Relaxed point defects in AgZn3GaS5 (P1)

Each is one defect in a periodic cell, named by the atoms that it adds and removes. Nearby atoms may have rearranged, and its site needn't be the most stable one. Unless it was free, the lattice is the bulk crystal's, which may come from another functional.

Li in place of one Zn atom (Ag8Ga8LiS40Zn23, charge +1), loosely relaxed in r2SCAN:
80
Lattice="6.3361 -3.3388 9.6358 -6.3427 -3.3379 9.6398 -0.0108 -13.3331 0.0061" pbc="T T T"
Zn -0.009 -3.201 1.891
Zn -0.054 -10.111 1.979
S 0.9 -1.081 1.965
S 1.022 -8.064 2.835
S -2.358 -13.539 3.843
S 0.63 -11.363 3.802
S -2.487 -6.814 3.829
Li -0.271 -6.316 3.822
S 0.654 -4.254 3.835
Zn -0.037 -13.574 3.89
S 1.035 -8.089 4.955
Ga 0.016 -10.193 5.606
Zn 3.397 -7.843 5.689
Ga -0.015 -3.317 5.748
Zn -3.139 -14.508 5.808
Zn 3.207 -14.499 5.8
Zn -3.115 -7.836 5.759
S 0.828 -14.501 5.857
S -2.228 -9.974 5.952
S -2.288 -3.326 5.958
S 0.841 -11.067 7.521
S 0.888 -4.492 7.486
S 3.939 -6.705 7.64
S -2.334 -13.338 7.673
Zn 0.006 -13.274 7.728
S 3.973 -13.324 7.672
S -2.419 -6.67 7.696
Zn -3.125 -11.168 7.757
Zn 3.182 -11.137 7.762
Zn -3.207 -4.459 7.772
Zn 3.233 -4.481 7.772
Zn -0.233 -6.309 8.175
Zn -3.195 -14.377 9.595
Zn 3.119 -14.389 9.592
S 0.827 -14.276 9.61
Ag -0.208 -10.019 9.624
Zn -3.271 -7.726 9.633
S 0.774 -7.663 9.637
Zn 3.084 -7.725 9.582
Ag -0.023 -3.329 9.573
S -2.549 -16.637 9.699
S 3.789 -16.641 9.709
S -5.485 -14.138 9.661
S 3.742 -9.989 9.718
S -5.554 -7.611 9.66
S -2.733 -10.038 9.78
S 3.989 -13.257 11.444
S -2.319 -6.583 11.411
S 3.993 -6.576 11.383
S -2.295 -13.314 11.472
Zn 0.04 -13.329 11.536
S 0.841 -11.159 11.647
Ga 3.121 -11.156 11.6
Zn 0.019 -6.636 11.574
Ga -3.164 -4.479 11.562
Ga 3.154 -4.48 11.56
Ga -3.026 -11.205 11.716
S 0.875 -4.475 11.667
S -2.321 -16.891 13.48
Zn 0.01 -16.756 13.54
Ag -3.199 -14.524 13.509
S 0.647 -14.501 13.482
Ag 3.159 -14.462 13.525
S -2.2 -10.069 13.474
Zn 0.143 -10.059 13.541
S 0.645 -7.78 13.511
Ag -3.212 -7.708 13.497
Ag 3.17 -7.718 13.467
Ga 0.027 -13.407 15.373
Ga -0.004 -6.714 15.414
S 0.816 -17.876 15.474
S 0.832 -11.228 15.48
S -2.25 -13.362 15.554
S -2.274 -6.655 15.592
S 0.872 -14.529 17.152
S 0.804 -7.84 17.204
Zn -0.045 -16.672 17.35
Zn -0.045 -10.017 17.366
Ag -0.189 -13.169 18.914
Ag -0.039 -19.845 19.228

Li in place of one Zn atom (Ag8Ga8LiS40Zn23, charge +3), loosely relaxed in r2SCAN:
80
Lattice="6.3361 -3.3388 9.6358 -6.3427 -3.3379 9.6398 -0.0108 -13.3331 0.0061" pbc="T T T"
Zn -0.001 -9.985 1.894
S 0.85 -7.81 2.024
Zn 0.006 -3.225 1.973
S 0.872 -1.089 2.069
S -2.366 -13.487 3.831
Zn -0.017 -6.709 3.849
Zn -0.038 -13.367 3.916
S 0.599 -11.119 3.863
S -2.358 -6.824 3.851
S 0.598 -4.451 3.877
Ga -0.067 -10.039 5.735
Zn -3.152 -14.485 5.777
S 0.805 -14.496 5.821
Zn 3.188 -14.451 5.77
S 0.826 -7.879 5.761
Zn -3.168 -7.823 5.79
Zn 3.228 -7.771 5.772
Ga -0.016 -3.321 5.778
S -2.327 -9.971 5.927
S -2.289 -3.307 5.93
Zn -0.192 -6.452 7.214
S 4.043 -6.568 7.518
Zn 3.11 -11.204 7.61
S 0.765 -11.106 7.572
S 0.846 -4.484 7.557
S -2.392 -13.341 7.663
Zn -0.07 -13.338 7.72
S 3.953 -13.333 7.674
Zn -3.179 -11.171 7.718
S -2.397 -6.653 7.67
Zn 3.219 -4.459 7.729
Zn -3.154 -4.415 7.769
Li 4.369 -7.732 9.464
Ag -0.065 -16.614 9.623
Zn -3.264 -14.385 9.578
Zn 3.066 -14.4 9.579
S -5.552 -14.279 9.618
S 0.783 -14.255 9.624
Ag -6.026 -9.906 9.589
Zn -3.236 -7.743 9.592
S -5.563 -7.505 9.607
S -2.559 -16.619 9.708
S 3.736 -16.643 9.692
Ag 6.232 -16.628 9.668
S -2.504 -9.996 9.677
Ag -0.02 -9.967 9.706
S 3.558 -10.08 9.757
S 2.059 -8.71 9.943
S -2.396 -13.265 11.429
S 3.995 -13.325 11.434
S -2.368 -6.562 11.413
Zn -0.081 -13.347 11.53
S 3.998 -6.58 11.456
Ga -3.194 -11.16 11.571
Ga 3.184 -4.487 11.56
Ga -3.203 -4.416 11.563
Ga 3.112 -11.298 11.735
S 0.873 -4.483 11.652
S 0.807 -11.182 11.76
Zn -0.206 -6.415 12.041
S -2.393 -10.132 13.428
S -2.348 -16.814 13.46
Zn -0.014 -16.705 13.524
S 0.584 -14.456 13.486
Ag 3.093 -14.459 13.509
Ag -3.234 -14.437 13.509
Ag -3.244 -7.745 13.495
Ag 3.134 -7.745 13.468
Zn -0.085 -10.062 13.581
S 0.627 -7.825 13.587
S 0.801 -17.843 15.435
Ga -0.042 -13.379 15.393
S 0.812 -11.21 15.435
Ga -0.029 -6.666 15.475
S -2.305 -6.599 15.547
S -2.317 -13.283 15.568
S 0.806 -14.516 17.164
Zn -0.005 -9.896 17.227
S 0.859 -7.759 17.232
Zn -0.052 -16.69 17.345

Li in place of one Zn atom (Ag8Ga8LiS40Zn23, charge +2, atomic moments summing to 0.7 μB), relaxed in r2SCAN:
80
Lattice="6.3361 -3.3388 9.6358 -6.3427 -3.3379 9.6398 -0.0108 -13.3331 0.0061" pbc="T T T"
Zn -0.01 -9.961 1.886
S 0.851 -7.795 2.027
Zn -0.013 -3.198 1.996
S 0.884 -1.08 2.073
S -2.367 -13.467 3.847
S 0.592 -11.116 3.85
S -2.358 -6.817 3.844
Zn -0.014 -6.703 3.849
Zn -0.038 -13.368 3.916
S 0.613 -4.456 3.881
Ga -0.068 -10.047 5.729
Zn -3.144 -14.483 5.782
S 0.81 -14.514 5.818
Zn 3.194 -14.461 5.777
S 0.832 -7.887 5.759
Zn -3.162 -7.818 5.783
Zn 3.241 -7.775 5.785
Ga -0.008 -3.341 5.779
S -2.327 -9.968 5.931
S -2.279 -3.305 5.947
Zn -0.184 -6.469 7.219
S 0.779 -11.152 7.527
S 4.056 -6.57 7.533
Zn 3.123 -11.208 7.628
S 0.85 -4.498 7.566
Zn -0.066 -13.357 7.717
S -2.39 -13.337 7.669
S 3.959 -13.342 7.678
Zn -3.183 -11.164 7.725
S -2.391 -6.653 7.674
Zn 3.229 -4.462 7.752
Zn -3.147 -4.414 7.783
Li 4.386 -7.706 9.505
Ag -0.067 -16.625 9.631
Zn -3.271 -14.376 9.585
Zn 3.064 -14.391 9.591
S -5.557 -14.274 9.627
S 0.779 -14.258 9.63
Ag -0.065 -10.03 9.644
Ag -6.049 -9.914 9.572
Zn -3.263 -7.734 9.595
S -5.579 -7.501 9.632
S -2.56 -16.614 9.721
S 3.734 -16.635 9.709
Ag 6.229 -16.63 9.662
S -2.541 -9.978 9.679
S 3.499 -10.024 9.725
S 1.971 -8.661 9.725
S -2.391 -13.257 11.427
S 3.988 -13.274 11.421
S -2.361 -6.57 11.413
Zn -0.071 -13.335 11.537
S 4.016 -6.564 11.48
Ga -3.195 -11.154 11.571
Ga 3.204 -4.49 11.58
Ga -3.194 -4.426 11.571
Ga 3.086 -11.249 11.708
S 0.886 -4.494 11.658
S 0.808 -11.182 11.758
Zn -0.189 -6.433 12.034
S -2.391 -10.138 13.436
S -2.346 -16.819 13.469
Zn -0.011 -16.723 13.526
S 0.583 -14.471 13.484
Ag -3.24 -14.434 13.503
Ag 3.089 -14.434 13.493
Ag -3.225 -7.74 13.515
Ag 3.142 -7.747 13.485
Zn -0.08 -10.078 13.574
S 0.629 -7.838 13.59
S 0.808 -17.855 15.439
Ga -0.04 -13.386 15.385
S 0.818 -11.219 15.438
Ga -0.015 -6.683 15.478
S -2.315 -13.291 15.57
S -2.291 -6.607 15.568
S 0.803 -14.523 17.153
Zn 0.006 -9.912 17.243
S 0.867 -7.774 17.233
Zn -0.046 -16.7 17.351

Li in place of one Zn atom (Ag18Ga18LiS90Zn53, charge -1), relaxed in r2SCAN:
180
Lattice="6.3469 9.9943 9.6298 6.3307 -10.0053 9.6388 12.6821 3.3375 -9.6418" pbc="T T T"
S 13.575 2.205 -7.579
S 10.35 3.172 -5.809
S 13.294 5.54 -5.79
Zn 12.691 3.297 -5.738
Ga 12.689 -0.041 -3.874
Zn 9.562 2.185 -3.855
Ga 12.711 6.638 -3.867
Zn 15.879 8.832 -3.865
S 7.172 2.132 -3.828
S 13.512 2.133 -3.831
Zn 15.9 2.183 -3.849
S 10.406 0.023 -3.706
S 13.533 -1.167 -2.101
S 13.54 5.473 -2.097
S 16.67 -3.327 -1.974
S 10.339 3.33 -1.976
S 16.678 3.329 -1.973
S 16.681 10.003 -1.99
Zn 9.536 -1.137 -1.881
Zn 15.88 -1.132 -1.87
Zn 6.331 3.331 -1.919
Zn 12.68 3.323 -1.915
Zn 9.551 5.533 -1.894
Zn 15.876 5.523 -1.889
Zn 9.467 2.292 -0.054
Zn 15.807 8.963 -0.068
Zn 15.802 -4.37 -0.042
S 13.499 -4.284 -0.011
Ag 6.311 0.009 -0.019
Ag 12.646 0.012 -0.026
Ag 18.993 0.001 0.026
Zn 15.816 2.279 -0.041
S 7.172 2.387 -0.015
S 13.513 2.383 -0.006
Ag 12.665 6.684 -0.032
S 16.474 6.701 0.045
Ag 18.987 6.691 -0.048
S 13.515 9.065 -0.015
S 3.796 0.022 0.058
S 10.127 0.028 0.059
S 16.467 0.023 0.063
S 10.143 6.696 0.053
S 10.345 -3.254 1.789
S 16.701 -3.243 1.775
S 4.027 3.411 1.775
S 10.36 3.424 1.781
S 16.701 3.432 1.781
S 16.702 10.089 1.777
Zn 6.35 -3.281 1.888
Zn 12.685 -3.286 1.887
Zn 19.056 -3.24 1.877
Ga 3.175 -1.135 1.933
Ga 9.518 -1.141 1.932
Zn 6.351 3.385 1.882
Zn 12.701 3.386 1.887
Zn 19.054 3.407 1.916
Ga 9.523 5.534 1.923
Ga 15.865 5.529 1.919
Zn 19.038 10.055 1.874
Ga 15.866 12.199 1.917
S 13.548 -1.144 2.046
Ga 15.845 -1.132 1.96
S 19.922 5.576 2.031
S 7.233 -1.133 2.064
S 19.931 -1.139 2.06
S 7.244 5.529 2.056
S 13.579 5.537 2.057
Ag 15.822 -4.418 3.837
S 4.009 -0.166 3.833
S 10.345 -0.168 3.831
S 16.653 -0.172 3.818
Ag 3.123 2.24 3.838
S 6.961 2.202 3.844
Ag 9.475 2.235 3.838
S 13.296 2.204 3.845
Ag 15.836 2.21 3.84
S 19.632 2.262 3.834
S 10.357 6.5 3.83
S 16.696 6.504 3.823
S 13.3 8.872 3.844
Ag 15.82 8.901 3.838
S 19.639 8.877 3.839
Zn 12.685 -6.716 3.901
S 6.944 -4.463 3.85
S 13.293 -4.461 3.854
Ag 9.46 -4.439 3.852
Zn 6.345 -0.054 3.907
Zn 12.695 -0.061 3.893
Li 19.026 -0.038 3.92
Zn 6.332 6.605 3.894
Zn 12.695 6.61 3.898
Zn 19.038 6.612 3.895
Zn 15.904 -1.154 5.74
Ga 19.043 3.294 5.72
Zn 9.551 -7.822 5.789
Ga 6.343 -3.385 5.773
Ga 12.677 -3.377 5.767
S 7.17 -1.208 5.812
Zn 9.558 -1.157 5.79
S 13.501 -1.211 5.809
S 19.876 -1.248 5.832
Ga 6.345 3.282 5.761
Ga 12.693 3.277 5.759
S 7.177 5.458 5.805
Zn 9.559 5.504 5.78
S 13.516 5.457 5.806
Zn 15.908 5.507 5.779
S 19.861 5.485 5.807
Zn 22.24 5.51 5.781
Ga 12.693 9.952 5.757
S 4.062 -3.316 5.932
S 10.395 -3.32 5.928
S 16.748 -3.321 5.932
S 4.075 3.338 5.928
S 10.41 3.348 5.928
S 16.751 3.362 5.923
S 10.413 10.017 5.922
S 7.186 -4.507 7.547
S 13.535 -4.516 7.532
S 13.546 2.148 7.53
S 19.87 2.15 7.513
S 7.202 2.156 7.531
S 7.205 8.821 7.525
S 13.539 8.821 7.53
S 16.675 -0.013 7.649
Zn 6.328 -6.677 7.727
S 10.323 -6.666 7.664
Zn 6.334 -0.014 7.728
S 10.329 -0.005 7.668
Zn 12.67 -0.017 7.712
Zn 19.03 -0.047 7.666
Zn 15.9 2.181 7.734
Zn 22.201 2.187 7.737
Zn 6.329 6.659 7.708
S 10.337 6.662 7.656
Zn 12.676 6.652 7.709
S 16.678 6.668 7.661
Zn 19.021 6.655 7.708
Zn 9.542 8.856 7.748
Zn 9.527 -4.468 7.765
Zn 9.54 2.188 7.755
Zn 9.451 -7.716 9.59
S 7.158 -7.639 9.622
Ag 12.654 -3.331 9.61
Zn 9.452 -1.059 9.594
Zn 15.809 -1.042 9.569
S 7.161 -0.94 9.636
S 13.511 -0.948 9.624
Ag 12.66 3.327 9.606
Ag 18.998 3.323 9.587
Ag 25.321 3.327 9.605
Zn 9.471 5.616 9.583
Zn 15.807 5.615 9.578
S 7.178 5.728 9.615
S 13.508 5.714 9.619
S 10.147 -3.311 9.692
S 10.146 3.359 9.688
S 16.476 3.355 9.686
S 22.808 3.353 9.681
S 10.355 0.083 11.424
S 16.696 0.083 11.419
S 10.361 6.75 11.419
Zn 12.687 0.044 11.52
Zn 19.034 0.049 11.514
Ga 9.477 -4.49 11.556
Ga 9.517 2.19 11.561
Ga 15.862 2.191 11.557
S 13.579 2.193 11.695
S 19.912 2.198 11.691
S 10.346 -3.518 13.462
Ag 9.438 -1.126 13.484
S 13.292 -1.139 13.483
Ag 15.809 -1.106 13.473
S 10.35 3.161 13.463
S 16.693 3.16 13.462
Zn 12.686 3.271 13.533
Ag 9.474 5.559 13.48
Ga 12.679 -0.051 15.395
S 13.515 2.124 15.439
S 10.405 0.013 15.557
